Relaxed point defects in GeCa3Te4 (R3m)

Each is one defect in a periodic cell, named by the atoms that it adds and removes. Nearby atoms may have rearranged, and its site needn't be the most stable one. Unless it was free, the lattice is the bulk crystal's, which may come from another functional.

Te in place of one Ca atom (Ca17Ge6Te25, charge -2), relaxed in r2SCAN+rVV10:
48
Lattice="0 10.2661 3.6798 0 0 -11.0394 -13.336 2.5665 3.6798" pbc="T T T"
Te -2.115 1.297 -9.22
Te -0.027 5.244 -9.033
Ca -8.922 2.65 -7.355
Ca -2.195 6.461 -7.286
Ge -4.55 2.462 -6.994
Ge -13.152 2.75 -6.833
Te -2.434 3.733 -5.657
Te -6.574 3.81 -5.552
Te -8.952 7.746 -5.611
Te -4.437 7.721 -5.485
Te -11.018 3.754 -5.259
Ca -2.417 1.131 -3.802
Ca -4.415 5.134 -3.659
Ca -13.284 5.181 -3.65
Ca -6.783 8.948 -3.743
Ca -11.09 9 -3.669
Ca -2.198 9.059 -3.675
Ca -6.699 1.328 -3.626
Ge -0.044 5.745 -3.509
Ge -8.832 5.059 -3.204
Te -0.393 3.065 -2.75
Te -4.584 10.34 -1.975
Te -10.932 6.365 -1.892
Te -6.696 6.391 -1.87
Te -13.329 2.573 -1.77
Te -4.405 2.574 -1.811
Te -8.888 2.714 -1.798
Te -2.208 6.527 -1.832
Te -8.88 10.288 -1.798
Te -13.3 10.398 -1.802
Ca -1.925 3.853 -0.064
Ca -6.58 3.868 0.013
Ca -8.881 7.691 0.067
Ca -11.099 11.481 0.137
Ca -11.14 3.981 0.203
Ge -4.384 7.638 0.474
Te -8.689 5.139 1.8
Te -4.318 5.253 1.768
Te -11.257 8.844 1.816
Te -6.538 8.961 1.816
Te -2.274 8.966 1.848
Te -12.25 5.126 3.152
Ca -6.66 6.435 3.675
Ca -13.285 10.23 3.745
Ca -4.409 10.288 3.722
Ge -8.862 10.096 4.151
Te -10.964 11.492 5.464
Te -6.758 11.489 5.478

Te in place of one Ca atom (Ca17Ge6Te25, charge -4), loosely relaxed in r2SCAN+rVV10:
48
Lattice="0 10.2661 3.6798 0 0 -11.0394 -13.336 2.5665 3.6798" pbc="T T T"
Te -2.19 1.297 -9.135
Te -0.035 5.259 -9.005
Ca -8.911 2.646 -7.349
Ca -6.681 6.441 -7.328
Ca -2.203 6.461 -7.265
Ge -4.463 2.497 -7.145
Ge -13.048 2.702 -6.938
Te -2.426 3.723 -5.656
Te -8.915 7.827 -5.595
Te -6.58 3.823 -5.521
Te -4.425 7.71 -5.46
Te -10.995 3.806 -5.306
Ca -2.387 1.134 -3.772
Ca -13.289 5.182 -3.66
Ca -6.747 8.956 -3.695
Ca -6.705 1.33 -3.605
Ca -4.404 5.133 -3.631
Ca -2.14 8.942 -3.63
Ca -11.116 9.004 -3.604
Ge -8.785 4.864 -3.211
Te -0.449 3.204 -2.761
Te -4.54 10.387 -1.993
Te -10.917 6.358 -1.911
Te -6.719 6.362 -1.87
Te -13.271 10.529 -1.893
Te -13.313 2.58 -1.764
Te -4.416 2.561 -1.793
Te -8.871 10.301 -1.786
Te -8.907 2.611 -1.714
Te -2.395 6.562 -1.633
Ge -13.158 8.303 -0.209
Ca -1.97 3.845 -0.009
Ca -6.596 3.857 0.028
Ca -8.905 7.711 0.073
Ca -11.094 11.515 0.115
Ca -11.192 4.021 0.25
Ge -4.32 7.398 0.385
Te -11.28 8.877 1.731
Te -8.703 5.141 1.811
Te -2.335 8.916 1.794
Te -4.348 5.13 1.87
Te -6.707 9.052 1.955
Te -12.32 5.201 3.099
Ca -13.281 10.222 3.725
Ca -4.413 10.276 3.727
Ge -8.724 10.129 4.023
Te -6.727 11.499 5.502
Te -11.044 11.559 5.542

Te in place of one Ca atom (Ca17Ge6Te25, charge +1, atomic moments summing to 0.6 μB), relaxed in r2SCAN+rVV10:
48
Lattice="0 10.2661 3.6798 0 0 -11.0394 -13.336 2.5665 3.6798" pbc="T T T"
Te -2.142 1.239 -9.273
Ca -8.878 2.535 -7.386
Ca -0.035 2.56 -7.348
Ca -6.66 6.466 -7.318
Ca -2.251 6.463 -7.313
Ge -0.054 10.24 -6.97
Ge -4.485 2.505 -6.932
Te -6.594 3.801 -5.596
Te -2.331 3.807 -5.605
Te -11.22 3.855 -5.644
Te -4.443 7.735 -5.496
Te -8.785 7.901 -5.481
Ca -6.693 1.315 -3.659
Ca -2.288 1.265 -3.732
Ca -4.468 5.135 -3.702
Ca -11.084 9.024 -3.677
Ca -2.227 9 -3.68
Ca -6.627 9.054 -3.622
Ge -0.104 4.985 -3.273
Ge -8.9 5.084 -3.256
Te -0.142 2.608 -1.979
Te -8.923 2.713 -1.88
Te -11.03 6.372 -1.93
Te -6.787 6.362 -1.903
Te -2.153 6.355 -1.914
Te 0 10.257 -1.857
Te -13.298 10.422 -1.9
Te -4.461 10.395 -1.89
Te -4.471 2.575 -1.847
Te -8.918 10.304 -1.793
Ca -11.162 3.876 -0.008
Ca -6.646 3.868 -0.031
Ca -2.267 3.853 -0.029
Ca -8.894 7.697 -0.033
Ca -0.022 7.708 -0.021
Ca -11.122 11.537 0.035
Ge -4.452 7.619 0.445
Te -4.453 5.253 1.806
Te -11.239 8.79 1.839
Te -6.579 8.92 1.762
Te -2.308 8.911 1.78
Te -8.984 5.197 1.936
Te -11.136 6.379 3.708
Ca -4.454 10.264 3.651
Ge -8.84 10.208 4.14
Te -13.271 7.653 5.449
Te -11.006 11.495 5.426
Te -6.727 11.545 5.465

Te in place of one Ca atom (Ca17Ge6Te25, charge -1, atomic moments summing to 0.6 μB), loosely relaxed in r2SCAN+rVV10:
48
Lattice="0 10.2661 3.6798 0 0 -11.0394 -13.336 2.5665 3.6798" pbc="T T T"
Te -2.126 1.277 -9.218
Te -0.017 5.234 -9.049
Ca -8.92 2.641 -7.38
Ca -2.224 6.439 -7.312
Ge -4.604 2.443 -7.013
Ge -13.257 2.675 -6.861
Te -2.477 3.724 -5.717
Te -6.598 3.798 -5.567
Te -8.922 7.716 -5.578
Te -4.431 7.726 -5.486
Te -11.127 3.722 -5.358
Ca -2.386 1.206 -3.785
Ca -4.422 5.123 -3.702
Ca -11.066 8.971 -3.685
Ca -6.759 8.963 -3.727
Ca -6.692 1.325 -3.629
Ca -13.3 5.191 -3.642
Ca -2.25 9.086 -3.648
Ge -8.747 5.089 -3.272
Ge -0.044 5.919 -3.189
Te -0.282 3.229 -2.906
Te -10.871 6.335 -1.966
Te -8.857 2.734 -1.85
Te -6.664 6.385 -1.886
Te -4.578 10.35 -1.935
Te -13.327 2.572 -1.758
Te -4.38 2.592 -1.805
Te -8.893 10.291 -1.798
Te -2.274 6.585 -1.733
Te -13.322 10.232 -1.684
Ca -1.923 3.829 -0.056
Ca -6.591 3.873 0.014
Ca -8.867 7.671 0.019
Ca -11.067 3.961 0.147
Ca -11.063 11.495 0.164
Ge -4.388 7.639 0.495
Te -8.702 5.158 1.8
Te -4.329 5.246 1.76
Te -6.551 8.95 1.796
Te -11.179 8.891 1.932
Te -2.299 8.987 1.851
Te -12.305 5.004 3.085
Ca -6.652 6.43 3.674
Ca -4.437 10.29 3.71
Ca -13.293 10.282 3.826
Ge -8.856 10.044 4.158
Te -10.932 11.47 5.453
Te -6.77 11.479 5.453

Te in place of one Ca atom (Ca17Ge6Te25, charge -3, atomic moments summing to 0.4 μB), loosely relaxed in r2SCAN+rVV10:
48
Lattice="0 10.2661 3.6798 0 0 -11.0394 -13.336 2.5665 3.6798" pbc="T T T"
Te -2.165 1.282 -9.176
Te -0.033 5.263 -9.01
Ca -8.915 2.645 -7.358
Ca -6.675 6.439 -7.342
Ca -2.209 6.46 -7.273
Ge -4.49 2.45 -7.054
Ge -13.054 2.716 -6.94
Te -2.427 3.726 -5.648
Te -8.922 7.776 -5.6
Te -6.575 3.813 -5.537
Te -4.432 7.712 -5.463
Te -11.003 3.787 -5.302
Ca -2.396 1.13 -3.776
Ca -13.298 5.18 -3.677
Ca -11.092 9.017 -3.654
Ca -6.762 8.95 -3.71
Ca -6.712 1.324 -3.604
Ca -4.412 5.133 -3.634
Ca -2.171 8.995 -3.638
Ge -8.807 4.968 -3.213
Te -0.445 3.152 -2.72
Te -4.564 10.352 -1.965
Te -10.955 6.396 -1.889
Te -6.716 6.37 -1.866
Te -13.278 10.474 -1.861
Te -13.318 2.585 -1.768
Te -4.419 2.562 -1.801
Te -8.913 2.682 -1.754
Te -8.874 10.295 -1.794
Te -2.378 6.565 -1.664
Ge -13.101 8.219 -0.152
Ca -6.593 3.859 0.027
Ca -1.964 3.851 -0.011
Ca -8.887 7.707 0.078
Ca -11.094 11.507 0.123
Ca -11.187 4.017 0.253
Ge -4.29 7.476 0.345
Te -8.699 5.138 1.807
Te -4.332 5.195 1.812
Te -11.26 8.868 1.757
Te -2.317 8.928 1.809
Te -6.71 9.053 1.953
Te -12.288 5.196 3.129
Ca -13.288 10.231 3.73
Ca -4.42 10.278 3.721
Ge -8.724 10.07 4.059
Te -6.735 11.491 5.496
Te -11.057 11.562 5.54

Te in place of one Ge atom (Ca18Ge5Te25, charge +2), relaxed in r2SCAN+rVV10:
48
Lattice="0 10.2661 3.6798 0 0 -11.0394 -13.336 2.5665 3.6798" pbc="T T T"
Te -0.007 5.123 -9.184
Te -2.449 1.411 -9.007
Ca -8.844 2.539 -7.435
Ca -2.266 6.418 -7.394
Ge -4.182 2.408 -6.892
Te -13.307 2.662 -6.717
Te -6.368 3.706 -5.845
Te -8.871 7.821 -5.626
Te -2.247 3.803 -5.539
Te -4.437 7.723 -5.522
Te -10.847 3.983 -5.305
Ca -6.685 1.347 -3.712
Ca -2.223 1.277 -3.656
Ca -13.334 5.122 -3.678
Ca -4.474 5.122 -3.726
Ca -11.071 8.984 -3.732
Ca -6.691 9.039 -3.737
Ca -2.263 8.969 -3.629
Ge -0.012 4.927 -3.166
Ge -9.172 5.01 -3.181
Te -6.963 6.274 -2.142
Te -2.124 6.329 -1.953
Te -4.452 2.591 -1.851
Te -8.903 2.701 -1.874
Te -13.329 10.432 -1.882
Te -4.457 10.378 -1.878
Te -0.014 2.574 -1.788
Te -11.109 6.391 -1.833
Te -8.909 10.293 -1.844
Te -0.007 10.265 -1.84
Ca -11.137 3.841 0.038
Ca -6.659 3.902 -0.019
Ca -2.254 3.899 -0.015
Ca -8.865 7.704 -0.018
Ca -0.008 7.669 -0.023
Ca -11.082 11.534 0.064
Ge -4.339 7.642 0.394
Te -4.456 5.28 1.743
Te -11.25 8.887 1.725
Te -6.525 8.928 1.653
Te -8.899 5.15 1.834
Te -2.297 8.923 1.787
Ca -6.656 6.479 3.619
Ca -4.492 10.25 3.618
Ca -11.097 6.466 3.662
Ge -8.948 10.191 4.062
Te -6.807 11.473 5.337
Te -11.024 11.477 5.44

Te in place of one Ge atom (Ca18Ge5Te25, charge +1, atomic moments summing to 0.6 μB), relaxed in r2SCAN+rVV10:
48
Lattice="0 10.2661 3.6798 0 0 -11.0394 -13.336 2.5665 3.6798" pbc="T T T"
Te -2.551 1.475 -8.976
Ca -8.863 2.538 -7.456
Ca -2.256 6.413 -7.426
Ge -4.274 2.441 -6.863
Te -13.313 2.579 -6.237
Te -6.458 3.738 -5.764
Te -2.273 3.795 -5.576
Te -8.86 7.819 -5.632
Te -0.004 0.004 -5.506
Te -4.422 7.727 -5.539
Te -10.742 4.056 -5.284
Ca -11.078 8.978 -3.756
Ca -6.691 1.318 -3.717
Ca -2.205 1.289 -3.653
Ca -13.332 5.083 -3.713
Ca -4.464 5.135 -3.741
Ca -6.673 9.025 -3.732
Ca -2.174 8.999 -3.713
Ge -9.067 5.029 -3.159
Ge -0.015 5.139 -3.243
Te -6.869 6.316 -2.051
Te -4.458 2.584 -1.872
Te -8.926 2.669 -1.895
Te -0.006 2.706 -1.908
Te -11.067 6.371 -1.886
Te -2.158 6.38 -1.932
Te -8.916 10.292 -1.868
Te -4.427 10.36 -1.896
Te -13.332 9.985 -1.741
Ca -11.145 3.85 0.037
Ca -6.665 3.873 -0.02
Ca -2.24 3.89 -0.044
Ca -8.89 7.716 -0.037
Ca -0.009 7.678 -0.024
Ca -11.166 11.574 -0.035
Ge -4.404 7.638 0.353
Te -4.461 5.269 1.722
Te -11.21 8.943 1.745
Te -6.557 8.925 1.676
Te -2.338 8.903 1.734
Te -8.896 5.149 1.816
Te -0.003 5.103 1.827
Ca -11.1 6.459 3.638
Ca -6.65 6.46 3.623
Ca -4.48 10.247 3.595
Ge -8.921 10.197 4.049
Te -11.014 11.469 5.417
Te -6.788 11.469 5.354

Ca in place of one Te atom (Ca19Ge6Te23, charge +2), relaxed in r2SCAN+rVV10:
48
Lattice="0 10.2661 3.6798 0 0 -11.0394 -13.336 2.5665 3.6798" pbc="T T T"
Te -2.058 1.071 -9.345
Ca -0.031 2.352 -7.525
Ca -8.81 2.545 -7.397
Ca -6.613 6.382 -7.351
Ca -2.211 6.41 -7.386
Ge -13.199 2.574 -7.101
Ge -4.408 2.382 -7.036
Te -6.447 3.701 -5.682
Te -8.781 7.86 -5.689
Te -11.133 3.763 -5.635
Te -2.087 3.805 -5.546
Te -4.382 7.664 -5.506
Te -13.22 7.642 -5.422
Ca -10.929 9.246 -4.029
Ca -2.213 1.234 -3.69
Ca -6.638 1.301 -3.711
Ca -4.481 5.081 -3.718
Ca -2.158 8.908 -3.693
Ca -6.603 8.977 -3.693
Ge -9.324 5.424 -2.976
Ge -0.548 4.94 -2.758
Te -8.894 2.843 -2.047
Te -6.84 6.35 -1.987
Te -13.204 10.34 -2.039
Te -8.909 10.168 -1.857
Te -4.384 10.339 -1.924
Te -0.011 2.498 -1.763
Te -4.399 2.555 -1.844
Te -2.408 6.418 -1.599
Ca -12.309 7.498 -1.319
Ca -11 3.892 -0.091
Ca -6.654 3.879 -0.07
Ca -8.722 7.661 0.045
Ca -11.056 11.556 -0.014
Ca -2.255 3.759 0.133
Ge -4.438 7.589 0.489
Te -11.354 8.772 1.559
Te -2.276 8.873 1.744
Te -6.584 1.27 1.811
Te -8.857 5.125 1.833
Te -4.442 5.212 1.81
Te -6.561 8.958 1.814
Te -13.281 12.815 1.841
Ca -4.389 10.212 3.629
Ca -11.034 6.408 3.672
Ca -13.28 10.236 3.673
Ge -8.597 10.248 4.027
Te -10.883 11.588 5.246

Ca in place of one Te atom (Ca19Ge6Te23, charge +4), relaxed in r2SCAN+rVV10:
48
Lattice="0 10.2661 3.6798 0 0 -11.0394 -13.336 2.5665 3.6798" pbc="T T T"
Te -2.417 1.242 -9.166
Ca -0.369 2.411 -7.4
Ca -8.942 2.613 -7.386
Ca -6.665 6.448 -7.296
Ca -2.24 6.401 -7.232
Ge -4.233 2.263 -6.878
Ge -0.322 10.224 -6.862
Te -8.94 8.035 -5.675
Te -6.492 3.652 -5.611
Te -2.349 3.765 -5.469
Te -11.284 3.877 -5.536
Te -0.063 7.897 -5.491
Te -4.475 7.691 -5.426
Te -13.123 7.652 -5.196
Ca -11.215 9.631 -3.786
Ge -8.276 4.251 -3.731
Ca -10.191 6.246 -3.746
Ca -6.691 9.04 -3.683
Ca -2.261 1.28 -3.571
Ca -4.491 5.168 -3.579
Ca -2.254 8.963 -3.579
Ge -0.24 5.091 -3.176
Te -7.243 6.295 -2.102
Te -8.882 2.545 -1.817
Te -4.481 2.609 -1.771
Te -13.309 2.674 -1.757
Te -0.045 2.706 -1.845
Te -8.955 10.245 -1.805
Te -4.434 10.251 -1.786
Te -2.229 6.411 -1.719
Ca -6.646 3.946 0.037
Ca -11.163 11.6 0.039
Ca -2.235 3.871 0.087
Ca -11.162 3.962 0.09
Ca -6.607 11.44 0.072
Ca -8.808 7.85 0.206
Ge -4.248 7.608 0.593
Te -11.346 8.92 1.671
Te -6.737 1.314 1.822
Te -8.907 5.207 1.837
Te -6.499 8.893 1.83
Te -4.422 5.226 1.896
Te -2.17 8.95 1.957
Ca -11.15 6.501 3.589
Ca -4.506 10.242 3.7
Ca -13.307 10.275 3.709
Ge -8.686 10.413 3.935
Te -10.909 11.662 5.208

Ca in place of one Te atom (Ca19Ge6Te23, charge -2), loosely relaxed in r2SCAN+rVV10:
48
Lattice="0 10.2661 3.6798 0 0 -11.0394 -13.336 2.5665 3.6798" pbc="T T T"
Te -2.045 1.159 -9.353
Ca -8.797 2.521 -7.452
Ca -2.173 6.403 -7.387
Ge -4.511 2.355 -7.251
Te -11.173 3.714 -5.819
Te -6.424 3.751 -5.754
Te -2.233 3.703 -5.676
Te -8.777 7.755 -5.719
Te -4.39 7.669 -5.578
Te -13.253 7.611 -5.319
Ca -2.217 1.187 -3.751
Ca -4.377 5.097 -3.755
Ca -2.111 8.923 -3.775
Ca -6.63 1.367 -3.747
Ca -13.113 4.927 -3.732
Ca -10.875 8.789 -3.701
Ca -6.615 8.961 -3.742
Ge -13.32 12.799 -3.596
Te -9.078 3.565 -2.32
Ge -10.702 5.935 -2.067
Te -4.417 10.367 -2.025
Te -4.411 2.575 -1.874
Te -13.163 10.193 -1.927
Te -8.795 10.279 -1.851
Te -6.37 6.537 -1.788
Te -2.408 6.556 -1.76
Ca -12.848 7.255 -0.888
Ca -8.835 7.535 -0.187
Ca -6.722 3.908 -0.135
Ca -11.081 3.786 -0.01
Ca -2.058 3.86 0.026
Ca -11.011 11.67 -0.05
Ge -4.481 7.449 0.239
Te -4.394 5.149 1.718
Te -6.601 8.982 1.714
Te -6.561 1.28 1.759
Ge -13.32 7.759 1.818
Te -2.206 8.906 1.785
Te -10.805 9.126 1.806
Te -13.316 12.673 1.841
Te -13.332 4.806 1.855
Te -8.856 5.122 1.85
Ca -11.17 6.441 3.647
Ca -6.586 6.418 3.557
Ca -4.382 10.222 3.577
Ca -13.268 10.126 3.765
Ge -8.855 10.1 3.875
Te -10.917 11.389 5.416

Ca in place of one Te atom (Ca19Ge6Te23, charge -4), loosely relaxed in r2SCAN+rVV10:
48
Lattice="0 10.2661 3.6798 0 0 -11.0394 -13.336 2.5665 3.6798" pbc="T T T"
Te -2.022 1.215 -9.361
Ca -8.818 2.512 -7.49
Ca -2.184 6.432 -7.442
Ge -4.555 2.359 -7.25
Ge -13.308 2.601 -7.291
Te -11.139 3.706 -5.773
Te -6.472 3.726 -5.721
Te -2.312 3.711 -5.726
Te -8.752 7.722 -5.703
Te -4.373 7.665 -5.593
Te -13.279 7.662 -5.347
Ca -2.136 1.216 -3.792
Ca -4.387 5.086 -3.763
Ca -6.633 8.898 -3.759
Ca -2.092 8.972 -3.797
Ca -10.876 8.719 -3.662
Ca -12.975 5.064 -3.649
Te -4.371 10.338 -2.051
Ge -10.879 6.289 -2.047
Te -13.23 10.345 -2.011
Te -8.745 2.389 -1.878
Te -4.306 2.56 -1.901
Te -8.75 10.278 -1.917
Te -6.429 6.438 -1.804
Te -2.378 6.554 -1.825
Ca -13.093 7.516 -0.878
Ca -10.948 3.996 -0.311
Ca -8.968 7.512 -0.292
Ca -6.644 3.823 -0.121
Ca -6.569 11.519 -0.054
Ca -10.974 11.569 -0.084
Ca -1.998 3.876 -0.008
Ge -4.544 7.402 0.182
Te -4.377 5.128 1.711
Te -6.557 8.898 1.696
Te -2.21 8.93 1.731
Te -13.233 4.832 1.809
Te -8.817 5.102 1.801
Te -13.259 12.696 1.792
Ge -13.237 7.723 1.866
Te -10.771 9.095 1.855
Ca -6.615 6.395 3.579
Ca -4.365 10.224 3.562
Ca -11.089 6.431 3.706
Ca -13.242 10.145 3.733
Ge -8.907 10.305 3.77
Te -10.943 11.468 5.375
Te -6.539 11.51 5.455

Ca in place of one Te atom (Ca19Ge6Te23, charge +3, atomic moments summing to 0.2 μB), relaxed in r2SCAN+rVV10:
48
Lattice="0 10.2661 3.6798 0 0 -11.0394 -13.336 2.5665 3.6798" pbc="T T T"
Te -2.374 1.272 -9.155
Ca -8.962 2.609 -7.369
Ca -0.286 2.484 -7.341
Ca -2.25 6.42 -7.261
Ca -6.697 6.464 -7.307
Ge -4.198 2.286 -6.922
Ge -0.228 10.263 -6.828
Te -6.487 3.655 -5.624
Te -8.989 8.004 -5.604
Te -2.35 3.779 -5.486
Te -11.266 3.882 -5.494
Te -0.058 7.9 -5.506
Te -4.488 7.697 -5.443
Te -13.226 7.684 -5.308
Ca -11.237 9.526 -3.796
Ge -8.191 4.285 -3.683
Ca -6.692 9.034 -3.671
Ca -2.241 1.284 -3.585
Ca -4.463 5.157 -3.598
Ca -2.252 8.969 -3.603
Ca -10.153 6.201 -3.507
Ge -0.113 5.074 -3.205
Te -7.067 6.278 -2.062
Te -0.024 2.701 -1.859
Te -8.84 2.504 -1.82
Te -13.334 2.631 -1.78
Te -4.47 2.596 -1.783
Te -2.181 6.385 -1.796
Te -8.96 10.245 -1.815
Te -4.423 10.279 -1.818
Ca -11.153 4.041 -0.039
Ca -0.018 7.711 0.026
Ca -11.158 11.581 0.048
Ca -6.644 3.916 0.054
Ca -2.23 3.888 0.066
Ca -8.892 7.781 0.133
Ca -6.608 11.429 0.054
Ge -4.291 7.611 0.548
Te -11.304 8.94 1.744
Te -6.542 8.877 1.788
Te -8.914 5.189 1.852
Te -4.441 5.239 1.882
Te -2.232 8.955 1.928
Ca -11.159 6.484 3.632
Ca -4.528 10.247 3.694
Ge -8.854 10.43 4.027
Te -11.027 11.735 5.297
Te -6.792 11.555 5.501

Ca in place of one Te atom (Ca19Ge6Te23, charge +1, atomic moments summing to 0.4 μB), loosely relaxed in r2SCAN+rVV10:
48
Lattice="0 10.2661 3.6798 0 0 -11.0394 -13.336 2.5665 3.6798" pbc="T T T"
Te -2.09 1.149 -9.45
Ca -0.071 2.306 -7.585
Ca -8.831 2.539 -7.438
Ca -2.19 6.417 -7.407
Ge -13.163 2.607 -7.284
Ge -4.537 2.36 -7.182
Te -6.485 3.73 -5.722
Te -2.228 3.72 -5.709
Te -11.149 3.757 -5.717
Te -8.8 7.694 -5.636
Te -4.384 7.67 -5.58
Te -13.169 7.6 -5.283
Ca -10.92 9.113 -3.856
Ca -2.189 1.237 -3.759
Ca -6.544 1.302 -3.759
Ca -4.398 5.079 -3.795
Ca -6.585 8.968 -3.763
Ca -2.134 8.963 -3.787
Ge -9.303 5.498 -2.663
Te -8.829 2.873 -2.133
Te -6.79 6.339 -2
Te -13.209 10.26 -1.992
Te -4.377 10.354 -2.022
Te -13.229 2.546 -1.875
Te -4.341 2.589 -1.888
Ge -0.232 5.205 -1.862
Te -8.812 10.195 -1.874
Te -2.654 6.699 -1.706
Ca -12.931 7.427 -0.837
Ca -6.594 3.839 -0.067
Ca -11.048 11.565 -0.098
Ca -10.942 3.701 -0.043
Ca -2.097 3.874 0.022
Ca -0.003 7.588 0.03
Ca -8.677 7.711 0.043
Ge -4.366 7.573 0.395
Te -13.202 4.876 1.732
Te -4.372 5.206 1.739
Te -2.306 8.89 1.72
Te -11.026 8.976 1.681
Te -8.843 5.131 1.776
Te -6.718 9.083 1.923
Ca -11.128 6.429 3.631
Ca -6.592 6.395 3.617
Ca -4.416 10.252 3.609
Ge -8.715 10.035 3.961
Te -11.011 11.502 5.387
Te -6.663 11.5 5.428

Ca in place of one Te atom (Ca19Ge6Te23, charge -1, atomic moments summing to 0.4 μB), relaxed in r2SCAN+rVV10:
48
Lattice="0 10.2661 3.6798 0 0 -11.0394 -13.336 2.5665 3.6798" pbc="T T T"
Te -2.051 1.156 -9.365
Ca -8.8 2.553 -7.441
Ca -2.175 6.393 -7.408
Ge -4.558 2.373 -7.234
Te -11.182 3.739 -5.784
Te -2.239 3.704 -5.662
Te -6.462 3.762 -5.722
Te -8.794 7.729 -5.676
Te -4.39 7.66 -5.596
Te -13.186 7.577 -5.256
Ca -2.224 1.176 -3.757
Ca -6.564 1.327 -3.771
Ca -2.116 8.91 -3.795
Ca -6.601 8.962 -3.768
Ca -13.218 4.874 -3.721
Ca -4.372 5.101 -3.749
Ca -10.873 8.911 -3.712
Ge -13.318 12.827 -3.594
Te -9.08 3.57 -2.315
Ge -10.632 5.877 -2.143
Te -4.403 10.367 -2.051
Te -4.399 2.573 -1.874
Te -13.17 10.195 -1.934
Te -8.785 10.298 -1.856
Ge -0.001 5.206 -1.83
Te -6.369 6.543 -1.797
Te -2.417 6.569 -1.754
Ca -12.883 7.287 -0.868
Ca -8.741 7.616 -0.167
Ca -6.697 3.914 -0.139
Ca -11.03 11.651 -0.066
Ca -11.097 3.667 -0.009
Ca -2.052 3.858 0.031
Ge -4.49 7.465 0.226
Te -4.394 5.166 1.699
Te -6.6 8.99 1.738
Te -6.584 1.293 1.759
Te -13.301 4.82 1.806
Te -8.901 5.135 1.786
Te -2.197 8.907 1.793
Te -10.805 9.106 1.796
Te -13.315 12.644 1.846
Ca -11.165 6.436 3.646
Ca -6.594 6.407 3.551
Ca -4.378 10.219 3.591
Ca -13.283 10.111 3.795
Ge -8.849 10.078 3.906
Te -10.913 11.389 5.426

Ca in place of one Te atom (Ca19Ge6Te23, charge -3, atomic moments summing to 0.4 μB), loosely relaxed in r2SCAN+rVV10:
48
Lattice="0 10.2661 3.6798 0 0 -11.0394 -13.336 2.5665 3.6798" pbc="T T T"
Te -2.034 1.215 -9.366
Ca -8.807 2.518 -7.48
Ca -2.185 6.434 -7.448
Ge -4.581 2.341 -7.257
Ge -13.317 2.619 -7.282
Te -11.134 3.727 -5.757
Te -6.465 3.725 -5.718
Te -2.303 3.708 -5.733
Te -8.785 7.705 -5.666
Te -4.371 7.667 -5.593
Te -13.269 7.657 -5.36
Ca -2.153 1.205 -3.79
Ca -4.381 5.088 -3.765
Ca -6.627 8.905 -3.761
Ca -2.099 8.966 -3.797
Ca -13.072 5.031 -3.703
Ca -10.9 8.816 -3.701
Ge -10.873 6.281 -2.02
Te -13.217 10.328 -2.002
Te -4.377 10.336 -2.049
Te -8.754 2.417 -1.866
Te -4.304 2.562 -1.9
Te -8.758 10.273 -1.909
Te -6.434 6.438 -1.812
Te -2.359 6.548 -1.829
Ca -13.099 7.495 -0.918
Ca -10.948 3.901 -0.234
Ca -8.884 7.555 -0.228
Ca -6.628 3.827 -0.111
Ca -10.969 11.584 -0.083
Ca -2.004 3.877 -0.022
Ca -6.569 11.527 -0.049
Ge -4.531 7.412 0.187
Te -4.371 5.139 1.71
Te -6.548 8.894 1.695
Te -2.195 8.927 1.734
Te -13.228 4.812 1.794
Te -8.818 5.108 1.801
Ge -13.229 7.718 1.832
Te -10.772 9.103 1.84
Te -13.258 12.705 1.786
Ca -6.613 6.398 3.592
Ca -4.364 10.22 3.556
Ca -11.09 6.432 3.688
Ca -13.245 10.146 3.721
Ge -8.909 10.289 3.773
Te -10.932 11.465 5.367
Te -6.537 11.511 5.457

Ge in place of one Te atom (Ca18Ge7Te23, charge -2), loosely relaxed in r2SCAN+rVV10:
48
Lattice="0 10.2661 3.6798 0 0 -11.0394 -13.336 2.5665 3.6798" pbc="T T T"
Te -2.101 1.249 -9.303
Ca -8.923 2.551 -7.407
Ca -2.203 6.45 -7.352
Ge -4.419 2.512 -6.96
Te -11.206 3.781 -5.608
Te -6.542 3.8 -5.639
Te -2.323 3.804 -5.579
Te -8.855 7.791 -5.584
Te -0.011 0.004 -5.514
Te -4.442 7.719 -5.51
Te -0.005 7.826 -5.548
Ca -6.693 1.331 -3.662
Ca -2.199 1.303 -3.657
Ca -4.48 5.156 -3.677
Ca -6.671 9.003 -3.661
Ca -2.227 9.03 -3.679
Ca -13.262 5.161 -3.644
Ca -11.103 8.953 -3.633
Ge -13.261 12.709 -3.361
Ge -9.245 5.275 -2.873
Te -4.451 10.419 -1.882
Te -4.441 2.597 -1.838
Te -8.902 2.668 -1.849
Ge -11.131 6.438 -1.822
Te -6.699 6.427 -1.806
Te -8.879 10.306 -1.83
Te -2.409 6.532 -1.715
Ge -12.729 7.238 -0.062
Ca -8.986 7.677 -0.052
Ca -11.104 3.933 -0.043
Ca -6.679 3.866 0.01
Ca -2.186 3.881 -0.03
Ca -0.011 7.712 -0.003
Ca -11.099 11.574 0.023
Ge -4.328 7.442 0.181
Te -13.29 5.204 1.784
Te -4.417 5.22 1.769
Te -11.206 8.924 1.762
Te -2.338 8.925 1.762
Te -8.87 5.148 1.865
Te -6.782 9.059 1.897
Ca -11.099 6.438 3.681
Ca -6.661 6.466 3.654
Ca -4.46 10.273 3.653
Ge -8.771 10.095 3.939
Te -6.761 11.477 5.434
Te -13.333 7.716 5.524
Te -11.099 11.524 5.489
